Relaxed structures: Pna21 MgSiN2(100) on I-42d CuAlS2(101)

3 cells of MgSiN2(100) on 3 of CuAlS2(101), with [010] along [11-1]; the film is strained by −0.4% and −3.3% in the plane and +1.1% along its normal. The learned potential PET-MAD placed the film on the substrate, for up to three pairs of terminations. DFT then relaxed up to 6 Å on each side of the interface, with the rest of the substrate held and the rest of the film rigid, and the same atoms of each slab alone.

The interface (24 Al, 24 Cu, 42 Mg, 84 N, 48 S and 42 Si atoms), relaxed in r2SCAN+rVV10:
264
Lattice="-2.6386 5.8518 0 -13.193 -5.8518 0 0 0 50.4" pbc="T T F"
S -14.845 -1.872 7.009
S -9.568 -1.872 7.009
S -4.291 -1.872 7.009
Cu -13.29 -3.168 7.618
Cu -8.013 -3.168 7.618
Cu -5.374 2.683 7.618
Cu -13.519 -0.597 8.247
Cu -8.242 -0.597 8.247
Cu -2.965 -0.597 8.247
S -11.763 -4.327 8.547
S -9.125 1.525 8.547
S -3.848 1.525 8.547
Al -10.469 -2.465 8.951
Al -7.831 3.387 8.951
Al -2.554 3.387 8.951
S -11.804 -0.74 9.665
S -6.527 -0.74 9.665
S -3.888 5.112 9.665
Al -13.202 -4.789 10.246
Al -10.564 1.062 10.246
Al -5.286 1.062 10.246
S -9.246 -3.051 10.804
S -6.608 2.801 10.804
S -1.331 2.801 10.804
Cu -13.194 -1.281 11.408
Cu -7.917 -1.281 11.408
Cu -5.279 4.571 11.408
S -14.547 0.474 12.002
S -9.27 0.474 12.002
S -3.993 0.474 12.002
Cu -10.554 -3.618 12.591
Cu -7.916 2.234 12.591
Cu -2.639 2.234 12.591
S -11.874 -1.842 13.211
S -6.596 -1.842 13.211
S -3.958 4.01 13.211
Al -10.554 -0.097 13.769
Al -5.277 -0.097 13.769
Al -2.639 5.755 13.769
S -11.839 1.663 14.358
S -6.562 1.664 14.358
S -1.285 1.664 14.358
Al -13.193 -2.428 14.946
Al -7.916 -2.428 14.946
Al -5.277 3.424 14.946
S -14.512 -0.683 15.504
S -9.235 -0.683 15.504
S -3.958 -0.683 15.504
Cu -13.193 1.093 16.124
Cu -7.916 1.093 16.124
Cu -2.639 1.093 16.124
S -11.908 -2.999 16.713
S -9.27 2.853 16.713
S -3.993 2.853 16.713
Cu -10.554 -1.238 17.302
Cu -5.277 -1.238 17.302
Cu -2.639 4.614 17.302
S -11.874 0.538 17.921
S -6.596 0.538 17.921
S -1.319 0.538 17.921
Al -13.193 -3.569 18.479
Al -10.554 2.283 18.479
Al -5.277 2.283 18.479
S -14.477 -1.809 19.068
S -9.2 -1.809 19.068
S -6.562 4.043 19.068
Al -7.959 -0.008 19.601
Al -2.601 -0.074 19.671
Al -13.196 -0.023 19.651
S -11.906 -4.156 20.224
S -3.952 1.641 20.22
S -9.306 1.666 20.282
Cu -10.67 -2.324 20.785
Cu -7.919 3.418 20.831
Cu -2.634 3.389 20.801
S -6.619 -0.594 21.266
S -11.929 -0.519 21.44
S -3.887 5.21 21.415
Cu -13.119 -4.683 22.13
Cu -5.098 0.943 22.105
Cu -10.481 1.187 22.296
S -9.326 -2.867 22.562
S -6.56 2.669 22.553
S -1.377 2.884 22.654
Al -8.02 -1.086 22.937
Al -5.157 4.316 23.041
Al -13.409 -1.044 23.068
S -3.675 0.227 23.808
S -11.745 -5.046 23.92
S -9.065 0.643 24.146
S -6.55 -1.782 24.3
Al -10.415 -3.131 24.51
Al -2.155 1.761 24.497
Al -7.689 2.497 24.531
S -12.157 -1.703 24.728
S -3.999 3.32 24.719
N -9.833 -2.735 26.224
N -1.435 1.351 26.173
Mg -12.757 -3.603 26.288
Mg -7.947 -1.579 26.306
Mg -4.073 0.252 26.348
N -6.896 2.746 26.277
Si -5.238 3.257 26.534
N -5.787 -0.623 26.671
N -11.261 0.628 26.774
Si -9.708 1.132 26.785
N -2.472 4.713 26.785
Si -14.099 -0.673 26.876
N -2.627 -1.009 27.132
N -11.338 -4.884 27.172
Mg -11.041 -1.307 27.214
Si -1.152 -0.107 27.192
N -9.49 2.729 27.197
Si -9.782 -4.1 27.272
Si -5.464 -2.09 27.314
Mg -6.715 0.889 27.383
Mg -2.39 2.769 27.38
N -8.621 0.059 27.502
N -4.383 2.112 27.5
N -13.072 -1.852 27.554
N -0.828 0.203 28.923
N -9.566 -3.784 28.998
N -5.121 -1.937 29.044
Mg -12.01 -5.03 29.139
Mg -7.575 -3.15 29.135
Mg -3.194 -1.16 29.117
Si -13.405 -2.172 29.247
Si -8.978 -0.278 29.2
Si -4.63 1.748 29.223
N -10.472 -1.119 29.253
N -1.718 2.853 29.323
N -6.095 0.873 29.353
N -7.746 -1.274 29.844
N -3.399 0.73 29.841
N -12.178 -3.178 29.875
Si -10.524 -2.676 29.948
Si -6.105 -0.75 29.939
Mg -11.75 0.298 29.994
Si -1.767 1.264 29.951
Mg -3.001 4.28 30.009
Mg -7.406 2.213 30.085
N -13.601 -0.696 30.16
N -9.203 1.182 30.159
N -4.783 3.212 30.164
N -10.078 -2.669 31.651
N -5.68 -0.719 31.651
N -1.282 1.232 31.651
Mg -12.664 -3.59 31.785
Mg -8.266 -1.639 31.785
Mg -3.869 0.311 31.785
Si -14.05 -0.721 31.861
Si -9.652 1.23 31.861
Si -5.254 3.18 31.861
N -11.29 0.712 31.971
N -6.892 2.663 31.971
N -2.495 4.613 31.971
N -11.358 -4.985 32.503
N -6.96 -3.034 32.503
N -2.563 -1.084 32.503
Si -9.877 -4.12 32.612
Si -5.479 -2.169 32.612
Si -1.081 -0.219 32.612
Mg -11.107 -1.185 32.691
Mg -6.709 0.766 32.691
Mg -2.312 2.716 32.691
N -13.095 -1.832 32.822
N -8.697 0.119 32.822
N -4.3 2.069 32.822
N -9.579 -3.783 34.31
N -5.181 -1.832 34.31
N -0.783 0.118 34.31
Mg -11.988 -5.087 34.441
Mg -7.591 -3.136 34.441
Mg -3.193 -1.185 34.441
Si -13.395 -2.169 34.52
Si -8.998 -0.219 34.52
Si -4.6 1.732 34.52
N -10.478 -1.083 34.629
N -6.08 0.867 34.629
N -1.683 2.818 34.629
N -12.171 -3.189 35.161
N -7.773 -1.239 35.161
N -3.376 0.712 35.161
Si -10.533 -2.671 35.271
Si -6.135 -0.72 35.271
Mg -11.784 0.311 35.347
Si -1.738 1.231 35.271
Mg -7.387 2.262 35.347
Mg -2.989 4.213 35.347
N -13.596 -0.717 35.481
N -9.198 1.233 35.481
N -4.801 3.184 35.481
N -10.078 -2.669 36.967
N -5.68 -0.719 36.967
N -1.282 1.232 36.967
Mg -12.664 -3.59 37.101
Mg -8.266 -1.639 37.101
Mg -3.869 0.311 37.101
Si -14.05 -0.721 37.177
Si -9.652 1.23 37.177
Si -5.254 3.18 37.177
N -11.29 0.712 37.287
N -6.892 2.663 37.287
N -2.495 4.613 37.287
N -11.358 -4.985 37.819
N -6.96 -3.034 37.819
N -2.563 -1.084 37.819
Si -9.877 -4.12 37.928
Si -5.479 -2.169 37.928
Si -1.081 -0.219 37.928
Mg -11.107 -1.185 38.007
Mg -6.709 0.766 38.007
Mg -2.312 2.716 38.007
N -13.095 -1.832 38.138
N -8.697 0.119 38.138
N -4.3 2.069 38.138
N -9.578 -3.779 39.632
N -5.18 -1.828 39.632
N -0.783 0.122 39.632
Mg -11.99 -5.086 39.764
Mg -7.593 -3.136 39.764
Si -13.39 -2.154 39.842
Mg -3.195 -1.185 39.764
Si -8.993 -0.204 39.842
Si -4.595 1.747 39.842
N -10.47 -1.086 39.926
N -6.073 0.864 39.926
N -1.675 2.815 39.926
N -12.179 -3.193 40.477
N -7.781 -1.242 40.477
N -3.383 0.708 40.477
Si -10.556 -2.66 40.553
Si -6.159 -0.709 40.553
Mg -11.762 0.278 40.603
Si -1.761 1.242 40.553
Mg -7.364 2.229 40.603
Mg -2.966 4.179 40.603
N -13.614 -0.706 40.788
N -9.216 1.245 40.788
N -4.818 3.196 40.788
N -10.077 -2.647 42.282
N -5.68 -0.696 42.282
N -1.282 1.254 42.282
Mg -12.683 -3.568 42.486
Mg -8.285 -1.617 42.486
Mg -3.888 0.333 42.486
Si -13.983 -0.787 42.565
N -11.274 0.685 42.602
Si -9.585 1.164 42.565
N -6.877 2.636 42.602
Si -5.188 3.115 42.565
N -2.479 4.586 42.602
Si -9.966 -4.225 42.852
Si -5.568 -2.275 42.852
Si -1.17 -0.324 42.852
N -11.381 -4.989 43.127
N -6.983 -3.039 43.127
N -2.585 -1.088 43.127
N -13.081 -1.888 43.435
Mg -11.165 -1.186 43.417
N -8.683 0.062 43.435
Mg -6.768 0.765 43.417
N -4.285 2.013 43.435
Mg -2.37 2.716 43.417

The strained slab of Pna21 MgSiN2(100) alone (42 Mg, 84 N and 42 Si atoms), relaxed in r2SCAN+rVV10:
168
Lattice="-2.6386 5.8518 0 -13.193 -5.8518 0 0 0 30.24" pbc="T T F"
Mg -12.697 -3.631 6.589
N -10.103 -2.622 6.571
Mg -8.299 -1.68 6.589
N -5.705 -0.671 6.571
Mg -3.901 0.271 6.589
N -1.307 1.279 6.571
N -11.31 0.697 6.904
N -6.913 2.648 6.904
N -2.515 4.598 6.904
Si -14.189 -0.719 7.158
Si -9.792 1.231 7.158
Si -5.394 3.182 7.158
N -11.37 -4.953 7.411
Si -9.883 -4.027 7.449
N -6.972 -3.002 7.411
Si -5.485 -2.076 7.449
N -2.574 -1.052 7.411
Si -1.087 -0.126 7.449
Mg -11.107 -1.219 7.52
Mg -6.709 0.732 7.52
Mg -2.312 2.683 7.52
N -13.075 -1.847 7.726
N -8.677 0.103 7.726
N -4.279 2.054 7.726
N -9.582 -3.807 9.228
N -5.185 -1.856 9.228
N -0.787 0.095 9.228
Mg -12.009 -5.048 9.401
Mg -7.611 -3.098 9.401
Mg -3.214 -1.147 9.401
Si -13.403 -2.195 9.455
N -10.49 -1.089 9.528
Si -9.005 -0.245 9.455
N -6.092 0.861 9.528
Si -4.608 1.706 9.455
N -1.695 2.812 9.528
N -12.173 -3.182 10.089
N -7.776 -1.231 10.089
N -3.378 0.719 10.089
Si -10.522 -2.679 10.17
Si -6.125 -0.728 10.17
Mg -11.784 0.308 10.243
Si -1.727 1.222 10.17
Mg -7.386 2.259 10.243
Mg -2.988 4.209 10.243
N -13.597 -0.723 10.381
N -9.2 1.227 10.381
N -4.802 3.178 10.381
N -10.08 -2.67 11.877
N -5.682 -0.72 11.877
N -1.285 1.231 11.877
Mg -12.666 -3.591 12.012
Mg -8.269 -1.64 12.012
Mg -3.871 0.31 12.012
Si -14.052 -0.722 12.088
Si -9.654 1.229 12.088
Si -5.257 3.18 12.088
N -11.292 0.711 12.197
N -6.895 2.662 12.197
N -2.497 4.612 12.197
N -11.36 -4.986 12.729
N -6.963 -3.035 12.729
N -2.565 -1.085 12.729
Si -9.879 -4.121 12.838
Si -5.481 -2.17 12.838
Si -1.084 -0.22 12.838
Mg -11.109 -1.186 12.917
Mg -6.712 0.764 12.917
Mg -2.314 2.715 12.917
N -13.097 -1.833 13.048
N -8.7 0.117 13.048
N -4.302 2.068 13.048
N -9.581 -3.784 14.537
N -5.183 -1.833 14.537
N -0.786 0.117 14.537
Mg -11.991 -5.088 14.668
Mg -7.593 -3.137 14.668
Si -13.398 -2.17 14.747
Mg -3.196 -1.186 14.668
Si -9 -0.22 14.747
Si -4.603 1.731 14.747
N -10.48 -1.084 14.855
N -6.083 0.866 14.855
N -1.685 2.817 14.855
N -12.173 -3.19 15.387
N -7.776 -1.24 15.387
N -3.378 0.711 15.387
Si -10.535 -2.672 15.497
Si -6.138 -0.721 15.497
Si -1.74 1.23 15.497
Mg -11.787 0.31 15.573
Mg -7.389 2.261 15.573
Mg -2.992 4.212 15.573
N -13.598 -0.719 15.707
N -9.201 1.232 15.707
N -4.803 3.183 15.707
N -10.08 -2.67 17.194
N -5.682 -0.72 17.194
N -1.285 1.231 17.194
Mg -12.666 -3.591 17.328
Mg -8.269 -1.64 17.328
Mg -3.871 0.31 17.328
Si -14.052 -0.722 17.404
Si -9.654 1.229 17.404
Si -5.257 3.18 17.404
N -11.292 0.711 17.513
N -6.895 2.662 17.513
N -2.497 4.612 17.513
N -11.36 -4.986 18.045
N -6.963 -3.035 18.045
N -2.565 -1.085 18.045
Si -9.879 -4.121 18.154
Si -5.481 -2.17 18.154
Mg -11.109 -1.186 18.233
Si -1.084 -0.22 18.154
Mg -6.712 0.764 18.233
Mg -2.314 2.715 18.233
N -13.097 -1.833 18.364
N -8.7 0.117 18.364
N -4.302 2.068 18.364
N -9.58 -3.78 19.859
N -5.183 -1.829 19.859
N -0.785 0.121 19.859
Mg -11.993 -5.087 19.99
Mg -7.595 -3.137 19.99
Mg -3.197 -1.186 19.99
Si -13.393 -2.155 20.068
Si -8.995 -0.205 20.068
Si -4.597 1.746 20.068
N -10.473 -1.087 20.153
N -6.075 0.864 20.153
N -1.678 2.814 20.153
N -12.181 -3.194 20.704
N -7.783 -1.243 20.704
N -3.386 0.707 20.704
Si -10.559 -2.661 20.78
Si -6.161 -0.71 20.78
Mg -11.764 0.277 20.829
Si -1.764 1.241 20.78
Mg -7.367 2.228 20.829
Mg -2.969 4.178 20.829
N -13.616 -0.707 21.015
N -9.218 1.244 21.015
N -4.821 3.195 21.015
N -10.079 -2.648 22.509
N -5.682 -0.697 22.509
N -1.284 1.253 22.509
Mg -12.685 -3.569 22.713
Mg -8.288 -1.618 22.713
Mg -3.89 0.332 22.713
Si -13.986 -0.788 22.792
N -11.277 0.684 22.828
Si -9.588 1.163 22.792
N -6.879 2.635 22.828
Si -5.19 3.114 22.792
N -2.482 4.585 22.828
Si -9.968 -4.226 23.079
Si -5.571 -2.276 23.079
Si -1.173 -0.325 23.079
N -11.383 -4.99 23.354
N -6.985 -3.04 23.354
N -2.588 -1.089 23.354
Mg -11.168 -1.187 23.643
Mg -6.77 0.764 23.643
Mg -2.372 2.715 23.643
N -13.083 -1.889 23.661
N -8.685 0.061 23.661
N -4.288 2.012 23.661

The interface (24 Al, 24 Cu, 42 Mg, 84 N, 48 S and 42 Si atoms), relaxed in r2SCAN+rVV10:
264
Lattice="-2.6386 5.8518 0 -13.193 -5.8518 0 0 0 50.4" pbc="T T F"
S -11.865 -4.226 6.886
S -9.227 1.626 6.886
S -3.95 1.626 6.886
S -11.886 -0.674 7.818
S -6.609 -0.674 7.818
S -3.97 5.178 7.818
Al -10.968 -2.648 8.044
Al -8.329 3.203 8.044
Al -3.052 3.203 8.044
Al -13.182 -4.879 8.524
Al -10.543 0.973 8.524
Al -5.266 0.973 8.524
S -14.42 -3.061 9.227
S -9.143 -3.061 9.227
S -6.504 2.791 9.227
Cu -13.037 -1.278 9.687
Cu -7.759 -1.278 9.687
Cu -5.121 4.574 9.687
S -14.541 0.417 10.341
S -9.264 0.417 10.341
S -3.987 0.417 10.341
Cu -10.596 -3.644 10.89
Cu -7.958 2.208 10.89
Cu -2.68 2.208 10.89
S -11.861 -1.848 11.567
S -6.584 -1.848 11.567
S -3.945 4.004 11.567
Al -10.554 -0.097 12.115
Al -5.277 -0.097 12.115
Al -2.639 5.755 12.115
S -11.839 1.663 12.704
S -6.562 1.664 12.704
S -1.285 1.664 12.704
Al -13.193 -2.428 13.292
Al -7.916 -2.428 13.292
Al -5.277 3.424 13.292
S -14.512 -0.683 13.85
S -9.235 -0.683 13.85
S -3.958 -0.683 13.85
Cu -13.193 1.093 14.47
Cu -7.916 1.093 14.47
Cu -2.639 1.093 14.47
S -11.908 -2.999 15.059
S -9.27 2.853 15.059
S -3.993 2.853 15.059
Cu -10.554 -1.238 15.647
Cu -5.277 -1.238 15.647
Cu -2.639 4.614 15.647
S -11.874 0.538 16.267
S -6.596 0.538 16.267
S -1.319 0.538 16.267
Al -13.193 -3.569 16.825
Al -10.554 2.283 16.825
Al -5.277 2.283 16.825
S -14.477 -1.809 17.414
S -9.2 -1.809 17.414
S -6.562 4.043 17.414
Al -13.193 -0.048 18.003
Al -7.916 -0.048 18.003
Al -2.639 -0.048 18.003
S -11.874 -4.156 18.56
S -9.235 1.696 18.56
S -3.958 1.696 18.56
Cu -10.554 -2.38 19.18
Cu -7.916 3.472 19.18
Cu -2.639 3.472 19.18
S -11.851 -0.599 19.731
S -6.602 -0.601 19.748
S -4.019 5.231 19.787
Cu -13.128 -4.783 20.391
Cu -10.531 1.168 20.372
Cu -5.307 1.183 20.396
S -14.462 -2.967 20.856
S -9.186 -2.909 20.969
S -6.643 2.943 21.037
Al -13.098 -1.289 21.468
Al -7.874 -1.152 21.536
Al -2.733 -1.135 21.527
S -14.307 0.509 22.071
S -9.075 0.681 22.066
S -4.021 0.587 22.275
Al -2.635 2.359 22.554
Al -10.337 -3.656 22.785
Al -7.985 2.515 22.84
S -11.683 -1.858 23.143
S -3.925 4.129 23.163
S -6.621 -1.565 23.318
Cu -0.221 0.215 23.358
Cu -10.639 0.066 23.452
S -1.34 1.897 24.229
Cu -4.083 0.625 24.535
S -11.761 1.589 24.573
Cu -12.705 -2.734 24.798
Cu -8.172 -2.179 24.82
S -6.902 2.208 24.781
Cu -5.134 3.79 24.943
Mg -6.663 -0.092 26.339
N -3.98 0.865 26.41
N -8.482 -1.121 26.474
Mg -2.173 1.862 26.487
N -12.636 -2.951 26.648
Mg -10.805 -1.965 26.567
Si -8.004 2.76 26.75
N -13.99 0.332 26.774
Si -12.43 0.913 26.819
N -9.601 2.301 26.781
N -5.181 4.205 26.832
Si -3.618 4.765 26.996
N -5.282 -1.449 27.191
Si -3.825 -0.554 27.348
N -0.852 0.527 27.308
Si -12.514 -4.446 27.406
N -9.659 -3.395 27.439
Si -8.171 -2.522 27.447
Mg -9.403 0.406 27.432
Mg -13.742 -1.528 27.453
Mg -5.045 2.24 27.454
N -11.381 -0.222 27.591
N -7.002 1.658 27.637
N -2.542 3.627 27.615
N -7.84 -2.199 29.149
N -3.485 -0.277 29.075
N -12.3 -4.217 29.161
Mg -5.882 -1.553 29.203
Mg -10.336 -3.515 29.317
Si -11.69 -0.594 29.313
Mg -1.484 0.429 29.29
Si -7.309 1.333 29.336
Si -2.897 3.28 29.344
N -13.172 -1.465 29.432
N -8.795 0.487 29.427
N -4.38 2.424 29.398
N -10.472 -1.609 29.966
N -6.071 0.324 29.967
N -1.677 2.292 29.984
Si -13.217 -3.052 30.073
Si -8.825 -1.099 30.073
Si -4.436 0.837 30.064
Mg -10.083 1.889 30.145
Mg -5.683 3.826 30.139
Mg -14.469 -0.089 30.157
N -11.89 0.85 30.287
N -7.485 2.803 30.28
N -3.107 4.743 30.272
N -12.774 -3.049 31.772
N -8.376 -1.099 31.772
N -3.979 0.852 31.772
Mg -10.963 -2.019 31.906
Mg -6.565 -0.069 31.906
Mg -2.167 1.882 31.906
Si -12.348 0.85 31.982
Si -7.95 2.8 31.982
Si -3.553 4.751 31.982
N -13.986 0.332 32.092
N -9.588 2.283 32.092
N -5.191 4.233 32.092
N -9.656 -3.415 32.624
N -5.259 -1.464 32.624
N -0.861 0.487 32.624
Si -12.573 -4.5 32.733
Si -8.175 -2.55 32.733
Si -3.778 -0.599 32.733
Mg -13.803 -1.565 32.812
Mg -9.406 0.385 32.812
Mg -5.008 2.336 32.812
N -11.394 -0.262 32.943
N -6.996 1.689 32.943
N -2.598 3.64 32.943
N -12.275 -4.163 34.431
N -7.877 -2.212 34.431
N -3.48 -0.262 34.431
Mg -10.287 -3.516 34.562
Mg -5.89 -1.565 34.562
Si -11.694 -0.599 34.641
Mg -1.492 0.385 34.562
Si -7.296 1.352 34.641
Si -2.899 3.302 34.641
N -13.174 -1.464 34.75
N -8.777 0.487 34.75
N -4.379 2.438 34.75
N -10.469 -1.619 35.282
N -6.072 0.332 35.282
N -1.674 2.282 35.282
Si -13.229 -3.051 35.392
Si -8.832 -1.1 35.392
Si -4.434 0.85 35.392
Mg -14.481 -0.069 35.468
Mg -10.083 1.882 35.468
Mg -5.686 3.833 35.468
N -11.895 0.853 35.602
N -7.497 2.803 35.602
N -3.099 4.754 35.602
N -12.774 -3.049 37.088
N -8.376 -1.099 37.088
N -3.979 0.852 37.088
Mg -10.963 -2.019 37.222
Mg -6.565 -0.069 37.222
Mg -2.167 1.882 37.222
Si -12.348 0.85 37.298
Si -7.95 2.8 37.298
Si -3.553 4.751 37.298
N -13.986 0.332 37.408
N -9.588 2.283 37.408
N -5.191 4.233 37.408
N -9.656 -3.415 37.94
N -5.259 -1.464 37.94
N -0.861 0.487 37.94
Si -12.573 -4.5 38.049
Si -8.175 -2.55 38.049
Si -3.778 -0.599 38.049
Mg -13.803 -1.565 38.128
Mg -9.406 0.385 38.128
Mg -5.008 2.336 38.128
N -11.394 -0.262 38.259
N -6.996 1.689 38.259
N -2.598 3.64 38.259
N -12.274 -4.159 39.753
N -7.877 -2.209 39.753
N -3.479 -0.258 39.753
Mg -10.289 -3.516 39.885
Mg -5.891 -1.565 39.885
Mg -1.494 0.385 39.885
N -13.167 -1.466 40.047
Si -11.689 -0.584 39.963
N -8.769 0.484 40.047
Si -7.291 1.367 39.963
N -4.372 2.435 40.047
Si -2.894 3.317 39.963
N -10.477 -1.623 40.598
N -6.08 0.328 40.598
N -1.682 2.279 40.598
Si -13.253 -3.04 40.674
Si -8.855 -1.089 40.674
Mg -14.458 -0.102 40.724
Si -4.457 0.861 40.674
Mg -10.06 1.848 40.724
Mg -5.663 3.799 40.724
N -11.912 0.865 40.909
N -7.515 2.815 40.909
N -3.117 4.766 40.909
N -12.773 -3.027 42.403
N -8.376 -1.077 42.403
N -3.978 0.874 42.403
Mg -10.982 -1.997 42.607
Mg -6.584 -0.047 42.607
Mg -2.186 1.904 42.607
N -13.971 0.305 42.723
Si -12.282 0.784 42.686
N -9.573 2.256 42.723
Si -7.884 2.734 42.686
N -5.176 4.206 42.723
Si -3.486 4.685 42.686
Si -12.662 -4.606 42.973
Si -8.264 -2.655 42.973
Si -3.867 -0.704 42.973
N -9.679 -3.419 43.248
N -5.282 -1.468 43.248
N -0.884 0.483 43.248
Mg -13.861 -1.566 43.538
Mg -9.464 0.385 43.538
Mg -5.066 2.335 43.538
N -11.38 -0.318 43.556
N -6.982 1.633 43.556
N -2.584 3.583 43.556
